Relaxed surfaces of Mg2CaC3O9 (Cc)

Miller indices refer to the conventional cell with roughly a = 11.8 Å, b = 6.8 Å, c = 8.8 Å, beta = 116.4°. A slab's termination, or an adsorbate's site, needn't be the most stable one. Unless it was free, the lattice is the bulk crystal's, which may come from another functional.

A (111) slab (18 C, 6 Ca, 12 Mg and 54 O atoms), relaxed in r2SCAN with the first 36 atoms held:
90
Lattice="6.8258 0 0 -0.1717 11.0326 0 0 0 27.7291" pbc="T T F"
O 1.161 3.691 11.697
O 3.549 5.906 11.733
O 5.25 8.386 11.714
O 2.012 0.865 11.844
O 2.62 9.825 11.843
O 6.086 10.437 11.845
C 5.424 9.483 12.389
Mg 6.504 6.844 12.576
Mg 6.657 1.247 12.657
C 0.713 4.024 12.84
O 3.573 3.249 12.905
O 0.791 5.232 13.265
O 2.427 7.555 13.353
O 4.784 1.517 13.593
O 0.193 3.119 13.6
O 4.953 9.602 13.557
C 4.282 2.669 13.804
Ca 3.099 5.348 13.926
O 0.427 8.245 13.992
Ca 3.042 10.83 13.961
O 5.161 6.468 14.16
C 1.707 8.222 14.162
O 0.677 0.221 14.368
O 4.452 3.296 14.937
O 2.224 8.893 15.125
Mg 6.087 9.533 15.239
C 1.021 1.111 15.252
O 2.269 1.349 15.425
C 5.486 6.609 15.384
Mg 6.46 3.666 15.591
O 0.143 1.729 15.92
O 1.843 4.208 15.901
O 4.408 10.545 15.885
O 6.039 5.648 16.03
O 2.679 6.26 16.033
O 5.26 7.72 16.032
O 3.533 7.347 7.429
O 2.946 3.927 7.569
O 3.013 1.701 7.679
C 2.634 2.829 8.127
C 3.715 8.063 8.446
O 4.071 9.313 8.441
Mg 3.047 5.636 8.551
Mg 3.507 0.126 8.709
O -0.044 7.507 8.851
O 5.648 0.554 9.098
O 1.894 2.869 9.228
O 1.244 5.796 9.39
O 3.562 7.47 9.599
C 0.707 6.94 9.679
Ca 6.325 9.514 9.692
Ca -0.057 3.97 9.767
O 4.156 4.568 10.038
O 1.718 10.632 9.97
C 5.307 1.301 10.075
O 4.05 1.372 10.319
O 6.139 1.966 10.787
O 0.952 7.486 10.851
C 4.457 5.336 11.039
Mg 2.76 2.674 11.058
C 2.046 10.781 11.203
O 5.701 5.482 11.311
Mg 2.968 7.835 11.441
C 2.023 5.302 16.586
Mg 3.153 2.608 16.692
Mg 3.043 8.118 16.902
O -0.063 10.142 17.042
C 4.07 10.891 17.051
O 4.451 1.045 17.499
O 4.06 4.082 17.62
O 6.184 3.452 17.677
O 1.595 5.432 17.789
O 1.164 8.446 17.817
O 3.493 10.009 17.803
C 0.669 9.62 17.954
Ca 6.769 1.275 18.135
Ca 6.423 6.754 18.13
C 5.232 4.131 18.168
O 2.047 2.195 18.387
O 3.705 7.182 18.71
O 0.884 10.34 19
Mg 3.203 5.211 19.066
O 5.36 4.918 19.165
C 2.606 2.358 19.576
C 4.234 8.075 19.581
O 5.486 8.154 19.639
Mg 2.742 10.49 19.633
O 2.791 3.528 20.033
O 2.94 1.314 20.237
O 3.443 8.796 20.262

A (010) slab (24 C, 8 Ca, 16 Mg and 72 O atoms), relaxed in r2SCAN with the first 46 atoms held:
120
Lattice="8.6643 0 0 3.5475 10.654 0 0 0 28.8172" pbc="T T F"
O 9.219 5.912 11.886
C 1.274 2.182 12.071
C 6.357 8.812 12.073
O 5.096 8.539 12.243
O 0.626 1.123 12.343
C 8.112 5.344 12.282
O 2.465 2.373 12.51
O 6.839 9.908 12.481
O 6.797 2.373 12.891
O 11.171 9.908 12.92
O 4.958 1.123 13.058
C 3.78 5.344 13.119
O 9.429 8.539 13.158
C 5.607 2.182 13.33
C 10.689 8.812 13.328
O 7.871 5.328 13.542
O 4.887 5.912 13.515
O 2.954 4.834 13.946
O 2.765 7.944 13.913
O 5.063 3.075 14.089
Mg 8.022 10.076 14.122
Mg 4.764 8.118 14.342
Ca 8.073 0.983 14.38
Ca 9.847 6.31 14.437
Mg 2.99 2.791 14.475
Mg 6.248 4.749 14.696
O 6.837 8.402 14.728
O 0.991 2.617 14.904
O 4.728 10.161 14.871
O 6.097 0.001 15.275
O 3.113 0.585 15.302
C 8.915 3.485 15.489
C 7.38 7.509 15.487
C 2.006 0.017 15.698
O 7.655 3.212 15.659
O 6.732 6.45 15.759
O 9.397 4.581 15.897
O 8.571 7.7 15.926
O 5.065 4.581 16.336
O 4.239 7.7 16.307
C 6.338 0.017 16.535
O 2.4 6.45 16.474
O 3.323 3.212 16.574
C 4.583 3.485 16.744
C 3.048 7.509 16.746
O 7.445 0.585 16.931
O 9.45 3.564 7.175
Ca 9.785 5.907 7.672
O 7.405 5.963 7.764
O 1.415 0.111 7.852
O 6.613 8.028 8.109
C 8.966 3.477 8.313
C 7.457 7.137 8.35
Mg 4.97 8.925 8.448
O 10.591 9.526 8.602
O 7.951 2.804 8.731
C 1.722 0.497 9.02
O 9.34 4.43 9.206
O 8.458 7.288 9.153
Mg 7.301 4.657 9.345
O 2.088 1.63 9.375
O 5.358 4.701 9.548
O 2.363 6.3 9.508
O 4.169 7.555 9.527
C 10.246 10.163 9.605
C 4.839 3.6 10.003
C 2.972 7.325 9.955
O 5.285 10.173 9.982
O 3.6 3.466 10.139
O 7.563 0.295 10.241
O 9.068 10.036 10.188
O 5.618 2.617 10.331
Mg 1.977 4.592 10.736
Ca 3.85 1.022 10.882
Mg 7.509 2.138 10.893
O 11.135 8.07 10.856
Mg 9.032 8.116 10.966
Ca 5.398 6.386 11.166
O 9.341 3.096 11.405
O 7.249 4.942 11.411
Mg 3.797 9.969 11.366
O 7.077 7.929 11.493
O 3.488 5.406 11.883
O 1.715 0.079 16.934
O 5.303 2.602 17.324
O 11.114 8.423 17.412
O 9.023 10.269 17.406
Mg 2.023 4.642 17.451
Ca 3.625 1.059 17.651
Mg 7.258 2.789 17.851
Ca 5.623 6.349 17.936
Mg 9.283 7.465 17.924
O 9.361 2.743 17.961
Mg 3.751 9.919 18.081
O 7.392 7.944 18.486
O 7.295 4.709 18.629
O 9.336 5.622 18.576
O 5.373 8.793 18.678
O 3.512 4.846 18.835
C 6.613 8.927 18.815
C 1.198 1.998 18.862
C 8.472 4.836 19.212
O 0.59 0.973 19.309
O 2.395 2.228 19.29
O 7.132 10.028 19.269
O 3.862 6.957 19.443
Mg 9.074 9.984 19.472
O 11.114 9.757 19.612
O 6.684 1.961 19.664
C 3.496 5.824 19.797
O 9.725 8.131 20.086
O 8.817 4.199 20.215
Mg 3.196 3.598 20.369
C 5.684 1.81 20.467
C 10.74 8.804 20.504
O 4.839 2.701 20.708
O 3.189 5.438 20.965
O 5.632 0.636 21.053
Ca 8.011 0.58 21.145
O 11.224 8.891 21.642

A (110) slab (24 C, 8 Ca, 16 Mg and 72 O atoms), relaxed in r2SCAN with the first 46 atoms held:
120
Lattice="8.6643 0 0 3.5475 12.6565 0 0 0 26.7588" pbc="T T F"
Ca 9.847 4.375 11.494
Ca 7.289 10.703 11.494
O 3.323 0.613 11.62
O 9.429 6.942 11.62
O 0.733 2.131 11.79
O 6.839 8.459 11.79
C 4.583 0.751 11.911
O 2.765 6.032 11.935
C 2.024 7.079 11.911
O 8.871 12.361 11.935
O 5.065 1.894 12.16
O 2.507 8.222 12.16
Mg 4.764 5.947 12.39
Mg 10.87 12.276 12.39
O 6.732 3.778 12.683
O 4.173 10.107 12.683
O 6.837 5.978 12.868
O 4.278 12.306 12.868
C 7.38 4.817 13.025
C 4.822 11.145 13.025
Mg 1.916 1.386 13.261
O 2.4 3.393 13.284
Mg 8.022 7.715 13.261
O 8.506 9.721 13.284
O 8.571 4.741 13.498
O 6.013 11.069 13.498
O 4.239 4.535 13.819
O 10.345 10.863 13.819
O 7.287 1.053 13.938
O 4.728 7.381 13.938
C 3.048 4.137 14.085
C 9.154 10.466 14.085
Ca 5.515 2.561 14.322
Ca 2.957 8.889 14.322
O 3.538 1.251 14.545
O 9.644 7.58 14.545
C 8.112 1.036 14.909
O 0.555 1.728 14.882
C 5.553 7.365 14.909
O 6.661 8.057 14.882
O 2.505 4.479 15.206
O 8.611 10.808 15.206
Mg 9.096 4.032 15.377
Mg 6.538 10.36 15.377
C 3.78 0.584 15.614
C 9.885 6.913 15.614
O 3.683 7.89 7.575
O 6.011 0.692 7.676
O 10.084 7.97 7.721
Mg 8.225 11.781 7.965
C 2.593 8.003 8.208
O 4.803 11.336 8.187
O 4.008 0.944 8.54
C 5.258 1.391 8.461
O 7.068 5.141 8.48
Ca 5.298 6.563 8.522
O 9.817 10.971 8.728
O 3.741 4.981 8.816
Ca 11.581 12.449 8.753
O 6.867 10.912 8.948
C 5.573 10.887 9.075
O 5.641 2.332 9.166
C 8.004 4.92 9.291
O 9.087 5.605 9.354
O 2.629 8.146 9.538
Mg 9.174 7.62 9.551
O 7.05 7.709 9.7
O 0.925 1.2 9.777
Mg 2.823 1.668 9.941
C 3.871 4.403 9.904
C 9.95 10.465 9.922
O 7.912 3.944 10.179
O 5.159 10.414 10.204
O 2.996 3.512 10.293
O 9.106 9.661 10.377
O 10.987 10.884 10.593
O 4.875 4.65 10.714
C 8.883 1.481 10.829
O 5.12 7.496 10.783
C 6.364 7.89 10.759
O 7.671 1.051 10.861
Mg 6.241 3.141 10.865
Mg 3.704 9.176 10.874
O 7.153 3.591 15.726
O 4.597 9.918 15.788
O 7.88 0.313 15.95
O 5.285 6.708 15.983
O 9.07 6.069 16.089
O 6.497 12.387 16.083
O 4.903 0.837 16.199
O 2.354 7.182 16.218
O 5.133 3.715 16.624
C 6.402 4.093 16.651
Mg 3.747 5.438 16.675
O 11.277 10.145 16.733
C 3.87 10.426 16.717
Mg 9.784 11.993 16.741
O 1.107 3.18 17.168
Ca 7.234 7.001 17.225
Ca 1.043 0.89 17.322
O 7.062 9.569 17.382
O 6.808 4.896 17.507
O 4.423 11.125 17.646
C 2.251 3.297 17.736
Mg 10.932 8.368 17.841
C 8.33 9.647 17.783
O 8.952 8.511 17.892
Mg 4.9 2.111 17.966
O 2.899 2.173 18.008
O 2.766 4.404 18.018
O 8.847 10.734 18.044
O 6.247 0.534 18.328
O 3.787 6.772 18.395
Mg 5.541 9.817 18.608
C 4.464 7.727 18.831
C 7.053 1.435 18.87
O 8.28 1.185 19.021
O 5.74 7.796 18.96
O 3.82 8.869 19.058
O 6.472 2.539 19.155

A (20-1) slab (12 C, 4 Ca, 8 Mg and 36 O atoms), relaxed in r2SCAN with the first 23 atoms held:
60
Lattice="6.8321 0 0 3.4161 8.1031 0 0 0 26.5111" pbc="T T F"
C 4.046 7.234 11.027
Ca 8.569 5.04 11.35
O 6.017 4.304 11.463
O 8.045 7.306 11.541
C 6.413 3.097 11.763
O 5.587 2.139 11.921
O 7.674 2.905 11.909
O 4.804 7.411 12.058
Mg 1.995 1.301 12.54
C 7.46 7.319 12.682
O 3.636 0.3 13.191
O 3.225 4.992 13.236
Mg 5.191 5.662 13.206
O 7.289 6.19 13.305
O 3.059 2.784 13.504
C 2.786 3.969 13.875
Ca 5.096 1.775 14.198
O 0.815 1.04 14.311
O 5.62 4.041 14.389
C 3.835 7.935 14.611
O 4.661 6.978 14.769
O 9.407 7.743 14.757
O 2.028 4.147 14.906
O 6.559 3.119 7.346
O 6.184 0.943 7.685
C 6.039 2.152 8.017
Mg 8.147 3.782 8.178
Ca 4.578 7.895 8.374
O 1.967 1.946 8.628
O 5.592 5.727 8.581
O 6.908 7.504 8.678
C 6.773 6.258 8.755
O 7.779 5.471 9.01
O 5.377 2.446 9.119
C 2.666 2.322 9.642
O 2.895 3.624 9.66
Mg 4.811 4.37 9.864
O 0.168 0.15 10.378
Mg 5.032 0.843 10.489
O 3.052 1.549 10.545
O 3.795 6.051 10.57
C 6.234 4.085 15.532
Mg 8.407 6.155 15.77
O 3.623 1.571 15.924
O 6.624 5.171 16.03
O 6.421 2.954 16.132
Mg 1.752 2.408 16.203
O 7.256 7.562 16.613
C 4.021 0.716 16.837
O 3.037 5.729 17.049
O 1.114 0.844 17.2
Ca 5.181 6.693 17.311
C 3.316 4.557 17.54
O 2.47 3.635 17.587
O 4.571 1.108 17.89
O 4.546 4.405 17.963
Mg 5.598 2.728 18.065
C 0.835 0.879 18.507
O 7.093 1.915 18.975
O 4.576 7.969 19.17
